Relaxed structures: I-42d ZnSnAs2(100) on F-43m InP(100)

1 cell of ZnSnAs2(100) on 4 of InP(100), with [010] along [001]; the film is strained by +0.6% and +0.5% in the plane and −0.6% along its normal. The learned potential PET-MAD placed the film on the substrate, for up to three pairs of terminations. DFT then relaxed up to 6 Å on each side of the interface, with the rest of the substrate held and the rest of the film rigid, and the same atoms of each slab alone.

The interface (32 As, 32 In, 32 P, 16 Sn and 16 Zn atoms), relaxed in r2SCAN+rVV10:
128
Lattice="4.162 4.162 0 -8.3241 8.3241 0 0 0 60.48" pbc="T T F"
In -0.001 0.005 7.185
In -4.163 4.167 7.185
P 0.001 2.387 7.393
P 0.001 5.946 7.39
P -4.161 6.549 7.393
P -4.161 10.108 7.39
In -2.08 6.242 8.945
In 2.078 6.243 8.946
In -6.242 10.404 8.945
In -2.084 10.405 8.946
P -2.088 4.161 10.434
P 2.088 4.16 10.434
P -6.25 8.323 10.434
P -2.074 8.322 10.434
In 0 0 11.897
In -4.162 4.162 11.897
In 0 4.162 11.897
In -4.162 8.324 11.897
P 0 2.081 13.369
P -4.162 6.243 13.369
P 0 6.243 13.369
P -4.162 10.405 13.369
In -2.081 2.081 14.84
In 2.081 2.081 14.84
In -6.243 6.243 14.84
In -2.081 6.243 14.84
P -2.081 4.162 16.312
P 2.081 4.162 16.312
P -6.243 8.324 16.312
P -2.081 8.324 16.312
In 0 0 17.783
In -4.162 4.162 17.783
In 0 4.162 17.783
In -4.162 8.324 17.783
P 0 2.081 19.255
P -4.162 6.243 19.255
P 0 6.243 19.255
P -4.162 10.405 19.255
In -2.081 2.081 20.726
In 2.081 2.081 20.726
In -6.243 6.243 20.726
In -2.081 6.243 20.726
P -2.081 4.162 22.198
P 2.081 4.162 22.198
P -6.243 8.324 22.198
P -2.081 8.324 22.198
In 0 0 23.669
In -4.162 4.162 23.669
In 0 4.162 23.669
In -4.162 8.324 23.669
P -0.004 2.085 25.137
P -0.009 6.236 25.137
P -4.159 6.251 25.141
P -4.156 10.401 25.14
In -2.088 2.146 26.596
In -2.082 6.257 26.634
In -2.076 10.343 26.615
In -6.244 10.395 26.584
P -2.187 4.174 28.098
P 2.094 4.176 28.052
P -6.246 8.313 28.068
P -1.983 8.315 28.117
Zn -4.155 4.242 29.408
In -0.065 4.168 29.459
In -4.095 8.314 29.529
Sn -4.162 12.425 29.537
As -0.021 6.381 30.881
As 0.104 2.08 31.048
As -4.277 6.134 30.955
As -4.151 10.387 31.117
Zn -6.232 6.245 32.414
Sn -2.151 6.249 32.431
Sn 2.055 6.246 32.471
Zn -6.177 10.409 32.459
As -6.24 8.319 33.752
As 1.972 4.063 33.9
As -1.997 8.425 33.886
As -2.076 4.176 34.036
Sn -0.004 0.007 35.344
Zn -0.002 4.17 35.341
Sn -4.166 8.327 35.344
Zn -0.004 8.327 35.337
As -0.004 6.248 36.656
As 0.089 2.189 36.794
As -4.258 6.143 36.794
As -4.165 10.409 36.934
Zn 2.077 2.084 38.244
Zn -6.245 6.251 38.249
Sn 2.077 6.246 38.252
Sn -2.084 6.25 38.252
As -6.247 8.329 39.564
As 1.985 4.062 39.701
As -1.992 8.433 39.702
As -2.084 4.166 39.842
Sn -0.004 0.007 41.16
Zn -0.002 4.17 41.156
Sn -4.166 8.327 41.16
Zn -0.004 8.327 41.152
As -0.004 6.248 42.472
As 0.089 2.189 42.61
As -4.258 6.143 42.609
As -4.165 10.409 42.749
Zn 2.077 2.084 44.06
Sn 2.077 6.246 44.067
Zn -6.245 6.251 44.064
Sn -2.084 6.25 44.068
As -6.247 8.329 45.38
As 1.985 4.062 45.517
As -1.992 8.433 45.518
As -2.084 4.166 45.657
Sn -0.004 0.007 46.976
Zn -0.002 4.17 46.972
Sn -4.166 8.327 46.975
Zn -0.004 8.327 46.968
As -0.024 6.264 48.297
As -4.301 6.097 48.363
As 0.124 2.173 48.462
As -4.154 10.456 48.557
Sn -2.156 6.179 49.848
Zn 2.131 2.279 49.948
Sn 2.074 6.177 49.924
Zn -6.226 6.347 49.864
As -5.414 8.354 51.116
As -2.894 8.42 51.145
As 2.326 4.135 51.546
As -2.324 4.151 51.527
Zn 0.017 4.134 51.669
Sn -4.224 7.672 53.314

The strained slab of I-42d ZnSnAs2(100) alone (32 As, 16 Sn and 16 Zn atoms), relaxed in r2SCAN+rVV10:
64
Lattice="4.162 4.162 0 -8.3241 8.3241 0 0 0 38.4" pbc="T T F"
Sn 3.289 4.117 7.105
Zn -0.03 8.348 8.674
As -0.012 6.003 8.817
As -4.185 6.497 8.786
As 0.093 1.291 9.195
As -4.121 11.257 9.22
Sn -2.147 6.231 10.423
Zn -6.022 6.3 10.409
Sn 2.016 6.166 10.506
Zn -6.115 10.436 10.498
As -6.201 8.339 11.791
As -2.003 8.446 11.88
As 1.935 4.029 11.986
As -2.074 4.146 12.049
Sn -0.004 0.009 13.383
Zn -4.167 4.167 13.375
Zn -0.003 4.172 13.38
Sn -4.167 8.329 13.383
As -0.005 6.25 14.695
As 0.088 2.192 14.833
As -4.259 6.145 14.832
As -4.165 10.411 14.972
Sn -2.086 2.086 16.291
Zn 2.076 2.086 16.283
Zn -6.246 6.253 16.287
Sn -2.085 6.252 16.291
As -6.248 8.332 17.602
As 1.984 4.064 17.74
As -1.993 8.435 17.741
As -2.084 4.168 17.88
Sn -0.004 0.009 19.199
Zn -4.167 4.167 19.191
Zn -0.003 4.172 19.195
Sn -4.167 8.329 19.198
As -0.005 6.25 20.51
As 0.088 2.192 20.649
As -4.259 6.145 20.648
As -4.165 10.411 20.788
Sn -2.086 2.086 22.106
Zn 2.076 2.086 22.099
Zn -6.246 6.253 22.103
Sn -2.085 6.252 22.107
As -6.248 8.332 23.418
As 1.984 4.064 23.556
As -1.993 8.435 23.557
As -2.084 4.168 23.696
Sn -0.004 0.009 25.014
Zn -4.167 4.167 25.007
Zn -0.003 4.172 25.011
Sn -4.167 8.329 25.014
As -0.025 6.266 26.335
As -4.302 6.099 26.402
As 0.123 2.175 26.501
As -4.154 10.458 26.596
Sn -2.157 6.181 27.887
Zn -6.227 6.349 27.902
Zn 2.131 2.281 27.987
Sn 2.073 6.179 27.963
As -5.415 8.356 29.155
As -2.894 8.422 29.183
As 2.325 4.137 29.585
As -2.325 4.153 29.565
Zn 0.016 4.136 29.708
Sn -4.225 7.674 31.353

The interface (32 As, 32 In, 32 P, 16 Sn and 16 Zn atoms), relaxed in r2SCAN+rVV10:
128
Lattice="4.162 4.162 0 -8.3241 8.3241 0 0 0 60.48" pbc="T T F"
P 0.004 6.188 6.682
P -4.158 10.35 6.682
In -1.606 6.25 8.504
In 1.603 6.253 8.514
In -5.768 10.412 8.504
In -2.56 10.415 8.514
P -2.086 4.17 9.915
P 2.081 4.167 9.912
P -6.248 8.332 9.915
P -2.081 8.329 9.912
In -0.003 0.025 11.411
In -0.002 4.137 11.406
In -4.165 4.187 11.411
In -4.164 8.3 11.406
P 0 2.081 12.875
P -4.162 6.243 12.875
P 0 6.243 12.875
P -4.162 10.405 12.875
In -2.081 2.081 14.347
In 2.081 2.081 14.347
In -6.243 6.243 14.347
In -2.081 6.243 14.347
P -2.081 4.162 15.818
P 2.081 4.162 15.818
P -6.243 8.324 15.818
P -2.081 8.324 15.818
In 0 0 17.29
In -4.162 4.162 17.29
In 0 4.162 17.29
In -4.162 8.324 17.29
P 0 2.081 18.761
P -4.162 6.243 18.761
P 0 6.243 18.761
P -4.162 10.405 18.761
In -2.081 2.081 20.233
In 2.081 2.081 20.233
In -6.243 6.243 20.233
In -2.081 6.243 20.233
P -2.081 4.162 21.704
P 2.081 4.162 21.704
P -6.243 8.324 21.704
P -2.081 8.324 21.704
In 0 0 23.176
In -4.162 4.162 23.176
In 0 4.162 23.176
In -4.162 8.324 23.176
P 0 2.081 24.647
P -4.162 6.243 24.647
P 0 6.243 24.647
P -4.162 10.405 24.647
In -2.046 6.238 26.136
In 2.099 6.178 26.126
In -6.255 6.269 26.075
In 2.051 2.141 26.162
P -2.252 8.351 27.489
P -2.072 4.103 27.615
P -6.254 8.323 27.552
P 1.892 4.225 27.725
In -0.179 8.195 28.905
In -4.217 12.348 28.89
In -4.228 8.128 29.082
In 0.381 5.592 29.537
P -1.381 3.835 29.733
As -0.086 1.978 30.488
P -4.237 6.021 30.49
As -4.032 10.299 30.541
Zn -1.964 10.195 31.875
Sn 1.868 5.822 31.962
Sn -6.181 10.271 31.994
Zn -2.569 5.886 32.059
As -2.045 8.044 33.17
As -6.306 7.995 33.35
As -1.995 3.915 33.356
As 2.135 3.892 33.694
Zn -0.017 3.876 34.848
Sn 0.004 8.037 34.837
Sn -4.126 8.062 34.817
Zn -4.067 12.216 34.869
As 0.017 1.805 36.154
As -0.075 5.862 36.292
As -4.052 10.232 36.292
As -4.143 5.966 36.432
Zn -2.062 5.97 37.747
Sn -6.226 10.127 37.75
Zn -2.064 10.126 37.742
Sn 2.099 5.969 37.75
As -2.064 8.048 39.062
As -1.971 3.989 39.2
As -6.318 7.943 39.2
As 2.1 3.885 39.34
Zn 0.017 3.883 40.65
Sn -4.144 8.05 40.658
Sn 0.017 8.046 40.658
Zn -4.143 12.213 40.655
As 0.017 1.805 41.97
As -0.075 5.862 42.107
As -4.052 10.232 42.108
As -4.143 5.966 42.248
Zn -2.062 5.97 43.562
Sn 2.099 5.969 43.566
Sn -6.226 10.127 43.566
Zn -2.064 10.126 43.558
As -2.064 8.048 44.878
As -1.971 3.989 45.016
As -6.318 7.943 45.015
As 2.1 3.885 45.155
Zn 0.017 3.883 46.466
Sn -4.144 8.05 46.474
Sn 0.017 8.046 46.473
Zn -4.143 12.213 46.47
As 0.017 1.805 47.785
As -0.075 5.862 47.923
As -4.052 10.232 47.924
As -4.143 5.966 48.063
Zn -2.042 10.164 49.307
Zn -2.057 5.938 49.382
Sn 2.113 5.897 49.388
Sn -6.273 10.089 49.433
As -2 8.107 50.522
As -2.042 3.901 50.8
As -6.168 7.89 50.88
As 2.056 3.855 51.118
Zn -4.077 11.222 51.858
Zn -0.159 4.571 52.124
Sn -3.927 8.475 52.244
Sn -0.045 8.277 52.278
As -0.835 6.202 53.806
As -3.334 6.278 53.786

The strained slab of I-42d ZnSnAs2(100) alone (32 As, 16 Sn and 16 Zn atoms), relaxed in r2SCAN+rVV10:
64
Lattice="4.162 4.162 0 -8.3241 8.3241 0 0 0 38.4" pbc="T T F"
As -0.3 0.979 7.516
As -4.377 10.972 7.52
Sn 1.857 1.866 9.035
Sn 1.64 5.759 9.041
Zn -2.768 10.295 9.214
Zn -1.112 5.903 9.441
As -2.039 8.095 10.198
As -1.943 3.837 10.412
As -6.256 8.031 10.517
As 2.002 3.837 10.771
Sn -4.083 8.038 11.926
Sn 0.043 8.101 11.892
Zn -4.151 12.217 11.914
Zn -0.063 3.865 11.986
As -0.003 1.811 13.246
As -0.095 5.867 13.383
As -4.072 10.238 13.384
As -4.163 5.971 13.523
Zn -2.082 5.975 14.838
Sn 2.079 5.975 14.842
Sn -6.246 10.132 14.841
Zn -2.084 10.132 14.834
As -2.084 8.054 16.153
As -1.991 3.995 16.292
As -6.338 7.948 16.291
As 2.08 3.89 16.431
Zn -0.003 3.889 17.742
Sn -4.164 8.056 17.75
Sn -0.003 8.051 17.749
Zn -4.163 12.218 17.746
As -0.003 1.811 19.061
As -0.095 5.867 19.199
As -4.072 10.238 19.2
As -4.163 5.971 19.339
Zn -2.084 10.132 20.65
Zn -2.082 5.975 20.654
Sn 2.079 5.975 20.657
Sn -6.246 10.132 20.657
As -2.084 8.054 21.969
As -1.991 3.995 22.108
As -6.338 7.948 22.107
As 2.08 3.89 22.247
Zn -0.003 3.889 23.558
Sn -4.164 8.056 23.565
Sn -0.003 8.051 23.565
Zn -4.163 12.218 23.562
As -0.003 1.811 24.877
As -0.095 5.867 25.015
As -4.072 10.238 25.016
As -4.163 5.971 25.155
Zn -2.062 10.169 26.399
Zn -2.077 5.944 26.473
Sn 2.093 5.902 26.479
Sn -6.293 10.094 26.525
As -2.02 8.113 27.614
As -2.062 3.907 27.892
As -6.188 7.896 27.971
As 2.036 3.86 28.21
Zn -4.098 11.227 28.95
Zn -0.179 4.576 29.215
Sn -3.947 8.481 29.336
Sn -0.065 8.282 29.369
As -0.855 6.207 30.898
As -3.354 6.283 30.877

The interface (32 As, 32 In, 32 P, 16 Sn and 16 Zn atoms), relaxed in r2SCAN+rVV10:
128
Lattice="4.162 4.162 0 -8.3241 8.3241 0 0 0 61.44" pbc="T T F"
P 0.004 6.188 6.853
P -4.158 10.35 6.853
In -1.606 6.25 8.675
In 1.603 6.253 8.686
In -5.768 10.412 8.675
In -2.56 10.415 8.686
P -2.086 4.17 10.087
P 2.081 4.167 10.084
P -6.248 8.332 10.087
P -2.081 8.329 10.084
In -0.003 0.025 11.582
In -0.002 4.137 11.578
In -4.165 4.187 11.582
In -4.164 8.3 11.578
P 0 2.081 13.047
P -4.162 6.243 13.047
P 0 6.243 13.047
P -4.162 10.405 13.047
In -2.081 2.081 14.518
In 2.081 2.081 14.518
In -6.243 6.243 14.518
In -2.081 6.243 14.518
P -2.081 4.162 15.99
P 2.081 4.162 15.99
P -6.243 8.324 15.99
P -2.081 8.324 15.99
In 0 0 17.461
In -4.162 4.162 17.461
In 0 4.162 17.461
In -4.162 8.324 17.461
P 0 2.081 18.933
P -4.162 6.243 18.933
P 0 6.243 18.933
P -4.162 10.405 18.933
In -2.081 2.081 20.404
In 2.081 2.081 20.404
In -6.243 6.243 20.404
In -2.081 6.243 20.404
P -2.081 4.162 21.876
P 2.081 4.162 21.876
P -6.243 8.324 21.876
P -2.081 8.324 21.876
In 0 0 23.347
In -4.162 4.162 23.347
In 0 4.162 23.347
In -4.162 8.324 23.347
P 0 2.081 24.819
P -4.162 6.243 24.819
P 0 6.243 24.819
P -4.162 10.405 24.819
In 2.063 6.239 26.297
In -6.245 6.251 26.29
In -2.065 6.254 26.3
In -6.24 10.396 26.284
P 2.071 4.145 27.771
P -2.091 4.163 27.783
P -6.24 8.329 27.771
P -2.087 8.342 27.779
In -0.002 4 29.249
In -4.167 12.31 29.243
In -4.173 4.314 29.262
In -4.175 8.505 29.274
Sn -0.085 6.232 30.845
P 0.007 1.956 30.895
P -4.157 6.364 30.907
Zn -3.991 10.43 30.949
As -6.169 10.395 32.087
As -1.958 2.2 32.231
As -6.121 6.131 32.228
As -2.269 6.263 32.332
Zn -2.076 4.226 33.687
Sn 2.103 4.173 33.711
Sn -6.208 8.298 33.719
Zn -2.07 8.29 33.697
As 0.013 8.301 35.001
As -0.092 4.094 35.136
As -4.035 8.453 35.162
As -8.301 8.314 35.297
Zn 0.025 2.089 36.609
Sn -4.142 6.249 36.612
Sn 0.024 6.25 36.612
Zn -4.142 10.411 36.605
As -6.221 10.411 37.924
As -1.956 2.18 38.063
As -2.164 10.319 38.062
As -2.06 6.25 38.202
Zn -2.061 4.168 39.513
Sn 2.101 4.168 39.52
Sn -6.219 8.331 39.52
Zn -2.056 8.332 39.517
As -4.14 4.168 40.832
As -0.083 4.075 40.97
As -4.037 8.423 40.971
As -8.303 8.331 41.11
Zn 0.025 2.089 42.425
Sn -4.142 6.249 42.428
Sn 0.024 6.25 42.428
Zn -4.142 10.411 42.421
As -6.221 10.411 43.74
As -1.956 2.18 43.878
As -2.164 10.319 43.878
As -2.06 6.25 44.018
Zn -2.061 4.168 45.328
Sn 2.101 4.168 45.336
Sn -6.219 8.331 45.336
Zn -2.056 8.332 45.333
As -4.14 4.168 46.648
As -0.083 4.075 46.785
As -4.037 8.423 46.786
As -8.303 8.331 46.926
Zn 0.025 2.089 48.24
Sn -4.142 6.249 48.244
Sn 0.024 6.25 48.244
Zn -4.142 10.411 48.236
As -2.21 10.276 49.631
As -6.205 10.391 49.565
As -1.972 2.215 49.731
As -2.014 6.261 49.826
Sn -6.29 8.259 51.117
Zn -1.96 8.351 51.132
Zn -1.866 4.222 51.217
Sn 2.032 4.165 51.193
As -4.115 5.001 52.384
As -4.049 7.521 52.413
As -0.01 4.417 52.814
As -4.156 12.253 52.795
Zn -0.011 2.108 52.938
Sn -4.797 6.191 54.583
